Relaxed structures from a DFT study of F on N's site next to a vacancy of Ga in GaN (P63mc)

They can include metastable forms, forms that only their symmetry keeps from distorting, and reference structures, such as a clean host or a free molecule. Many lattices were held, and may come from another functional. Learned potentials proposed many of the starting structures, and made any amorphous part.

A supercell with the defect (1 F, 77 Ga and 77 N atoms, charge +2, net moment 3 μB), relaxed in HSE06:
155
Lattice="11.1438 -2.7574 5.1846 -1.592 -8.2721 10.3692 6.3679 -5.5148 -10.3692" pbc="T T T"
N 7.961 -6.433 -8.405
Ga 6.363 -7.354 -7.782
N 6.365 -7.353 -5.825
N 9.555 -7.358 -5.826
N 12.739 -7.358 -5.82
N 4.769 -4.598 -5.824
Ga 6.375 -9.187 -5.186
Ga 7.96 -6.454 -5.216
Ga 4.772 -6.437 -5.19
Ga 11.145 -6.44 -5.196
N 6.371 -9.19 -3.231
N 9.552 -9.192 -3.229
N 12.736 -9.193 -3.228
N 15.917 -9.193 -3.234
N 4.775 -6.434 -3.231
N 7.96 -6.444 -3.227
N 11.142 -6.441 -3.243
N 3.181 -3.675 -3.231
N 6.358 -3.671 -3.227
Ga 7.952 -4.599 -2.829
Ga 4.777 -10.101 -2.59
Ga 7.96 -10.112 -2.593
Ga 11.146 -10.113 -2.596
Ga 14.329 -10.113 -2.593
Ga 6.354 -7.361 -2.604
Ga 9.564 -7.362 -2.61
Ga 12.738 -7.357 -2.595
Ga 15.914 -7.356 -2.597
Ga 4.76 -4.604 -2.604
F 7.782 -4.694 -0.701
N 11.361 -4.716 -0.718
N 6.369 -12.867 -0.627
N 4.769 -10.115 -0.638
N 7.958 -10.108 -0.637
N 11.145 -10.108 -0.642
N 14.33 -10.115 -0.64
N 3.183 -7.355 -0.641
N 6.354 -7.358 -0.644
N 12.737 -7.363 -0.639
N 9.549 -7.345 -0.647
N 4.762 -4.604 -0.645
N 3.185 -1.84 -0.635
Ga 4.778 -11.95 0.012
Ga 7.958 -11.947 0.007
Ga 11.139 -11.941 0.001
Ga 14.33 -11.949 -0.001
Ga 6.352 -9.22 0.002
Ga 9.558 -9.218 0.001
Ga 12.744 -9.203 -0.001
Ga 11.147 -6.482 0.028
Ga 4.758 -6.443 0.009
Ga 14.325 -6.433 -0.003
Ga 3.148 -3.676 0.002
Ga 1.594 -0.914 0.012
Ga 7.949 -6.632 0.058
Ga 6.186 -3.584 0.06
N 7.955 -6.433 1.944
N 6.365 -3.68 1.946
N 9.557 -14.71 1.953
N 4.776 -11.95 1.964
N 14.329 -11.951 1.952
N 7.96 -11.949 1.962
N 11.141 -11.946 1.952
N 3.183 -9.19 1.953
N 6.367 -9.19 1.952
N 9.549 -9.184 1.95
N 12.737 -9.195 1.95
N 1.593 -6.433 1.953
N 4.774 -6.434 1.954
N 11.143 -6.44 1.96
N 3.183 -3.678 1.951
N 9.555 -3.674 2.215
Ga 6.367 -12.867 2.595
Ga 9.554 -12.866 2.59
Ga 12.733 -12.853 2.595
Ga 4.77 -10.11 2.588
Ga 7.96 -10.109 2.589
Ga 11.145 -10.109 2.589
Ga 14.324 -10.115 2.59
Ga 3.177 -7.356 2.593
Ga 6.346 -7.364 2.605
Ga 9.56 -7.358 2.611
Ga 12.742 -7.366 2.593
Ga 1.588 -4.598 2.594
Ga 4.753 -4.608 2.608
Ga 7.92 -4.618 2.61
Ga 11.199 -4.622 2.61
Ga 3.183 -1.841 2.59
Ga 6.368 -1.827 2.612
N 9.557 -12.87 4.548
N 12.736 -12.869 4.543
N 1.603 -10.109 4.546
N 4.776 -10.107 4.543
N 7.963 -10.105 4.547
N 11.145 -10.108 4.538
N 3.188 -7.351 4.546
N 6.369 -7.351 4.545
N 12.727 -7.359 4.543
N 9.548 -7.348 4.548
N 1.595 -4.593 4.547
N 4.778 -4.595 4.548
N 14.327 -15.618 4.558
N 6.368 -12.867 4.57
N 7.951 -4.602 4.55
N 11.152 -4.599 4.558
Ga 7.976 -11.94 5.149
Ga 12.732 -14.701 5.193
Ga 4.756 -11.939 5.153
Ga 11.152 -11.943 5.173
Ga 14.323 -11.95 5.185
Ga 3.192 -9.183 5.184
Ga 6.366 -9.188 5.173
Ga 9.562 -9.188 5.175
Ga 12.734 -9.196 5.185
Ga 1.607 -6.425 5.187
Ga 4.777 -6.434 5.188
Ga 7.957 -6.44 5.196
Ga 11.14 -6.438 5.193
Ga 3.185 -3.68 5.185
Ga 6.364 -3.677 5.196
Ga 9.551 -3.677 5.184
N 12.731 -14.704 7.143
N 11.149 -11.942 7.125
N 3.187 -9.19 7.14
N 6.363 -9.19 7.125
N 9.56 -9.19 7.126
N 1.592 -6.433 7.14
N 4.776 -6.434 7.139
N 7.96 -6.438 7.143
N 11.144 -6.435 7.141
N 7.964 -11.947 7.158
Ga 9.568 -12.874 7.724
Ga 7.963 -10.094 7.725
Ga 12.737 -12.866 7.774
Ga 1.603 -10.112 7.78
Ga 4.777 -10.095 7.761
Ga 11.148 -10.108 7.77
Ga 9.554 -7.353 7.776
Ga 0.008 -7.348 7.796
Ga 3.184 -7.348 7.775
Ga 6.366 -7.349 7.774
N 4.779 -10.114 9.723
N 11.156 -10.104 9.73
N 7.964 -9.862 9.651
N 3.183 -7.348 9.73
N 6.361 -7.346 9.73
N 9.558 -7.346 9.731
Ga 11.194 -11.911 10.396
Ga 3.163 -9.168 10.372
Ga 6.329 -9.164 10.399
Ga 9.61 -9.169 10.396
N 11.155 -11.942 12.332
N 6.362 -9.188 12.33
N 9.563 -9.187 12.331
Ga 7.964 -10.049 12.979
